Relaxed point defects in Zr2HfN4 (Pnma)

Each is one defect in a periodic cell, named by the atoms that it adds and removes. Nearby atoms may have rearranged, and its site needn't be the most stable one. Unless it was free, the lattice is the bulk crystal's, which may come from another functional.

One N vacancy (Hf16N63Zr32), relaxed in r2SCAN:
111
Lattice="-9.539 -6.3106 0 9.539 -6.3106 0 0 6.3106 11.1475" pbc="T T T"
N -3.455 -8.747 0.339
N -3.455 -2.297 0.339
N -3.447 -5.522 0.371
N 6.101 -5.522 0.357
N -0.83 -8.681 0.874
N -0.827 -5.522 0.88
N 8.723 -5.522 0.88
N -0.83 -2.362 0.874
Zr -5.577 -5.522 1.226
Zr 3.962 -5.522 1.224
Hf 0.718 -10.259 1.273
Zr 3.932 -8.683 1.25
Hf 0.702 -7.098 1.283
Hf 0.702 -3.945 1.283
Zr 3.932 -2.361 1.25
Hf 0.718 -0.785 1.273
Zr -2.341 -7.101 1.712
Zr 7.216 -3.958 1.71
Zr -2.341 -3.943 1.712
Zr -2.323 -0.775 1.71
N 1.955 -8.674 2.196
N -7.577 -5.522 2.194
N 1.948 -5.522 2.192
N 1.955 -2.37 2.196
N -5.12 -7.1 2.486
N 4.353 -7.098 2.498
N -5.12 -3.944 2.486
N 4.353 -3.946 2.498
N -0.386 -10.26 3.089
N -0.428 -7.11 3.072
N -0.428 -3.933 3.072
N -0.386 -0.784 3.089
N -2.818 -8.68 3.385
N -2.817 -5.522 3.395
N 6.726 -5.522 3.384
N -2.818 -2.364 3.385
Zr 2.447 -7.096 3.881
Zr -7.119 -3.941 3.891
Zr 2.447 -3.948 3.881
Zr 2.42 -0.792 3.891
Hf -4.036 -7.113 4.313
Zr -0.783 -5.522 4.319
Hf -4.036 -3.931 4.313
Hf 5.493 -3.945 4.306
Hf -4.046 -0.788 4.306
Zr -0.807 -8.681 4.357
Zr -0.807 -2.363 4.357
Zr -0.797 0.789 4.354
N -5.605 -5.522 4.701
N 3.96 -5.522 4.708
N -5.567 -2.391 4.722
N 3.972 -2.342 4.722
N 1.335 -8.681 5.188
N 1.332 -5.522 5.181
N 1.335 -2.362 5.188
N 1.333 0.789 5.201
N -1.333 -7.12 5.922
N -1.333 -3.923 5.922
N -1.327 -0.785 5.961
N -1.327 2.362 5.961
N 5.583 -3.933 6.459
N -3.956 -0.8 6.459
N -3.952 -4.036 6.555
N 5.587 -0.697 6.555
Zr 0.807 -7.102 6.787
Zr 0.807 -3.942 6.787
Zr 0.797 -0.787 6.803
Hf 4.037 0.789 6.769
Zr 0.797 2.364 6.803
Hf 4.047 -5.522 6.857
Hf -5.498 -2.369 6.878
Hf 4.041 -2.364 6.878
Zr -2.334 -5.522 7.194
Zr -2.428 -2.381 7.284
Zr 7.111 -2.352 7.284
Zr -2.42 0.789 7.26
N 2.799 -3.948 7.77
N -6.74 -0.785 7.77
N 2.835 -0.766 7.791
N 2.835 2.343 7.791
N 0.293 -5.522 8.012
N 0.382 -2.37 8.052
N 0.372 0.789 8.059
N 0.382 3.947 8.052
N -4.406 -2.373 8.687
N 5.133 -2.36 8.687
N -4.377 0.789 8.659
N -2.019 -3.959 8.938
N 7.52 -0.774 8.938
N -1.971 -0.794 8.962
N -1.971 2.372 8.962
Zr 2.299 -5.522 9.468
Zr -7.203 -2.379 9.462
Zr 2.336 -2.354 9.462
Zr 2.296 0.789 9.453
Hf -0.773 -5.522 9.877
Hf -0.723 -2.371 9.874
Zr -3.984 -0.772 9.912
Hf -0.739 0.789 9.877
Zr -3.984 2.35 9.912
Hf -0.723 3.948 9.874
Zr -3.959 -3.869 10.01
Zr 5.58 -0.864 10.01
N 0.784 -3.964 10.257
N -8.755 -0.769 10.257
N 0.795 -0.805 10.279
N 0.795 2.382 10.279
N 3.456 -0.775 10.741
N 3.456 2.352 10.741
N 3.416 -3.945 10.781
N -6.123 -0.788 10.781
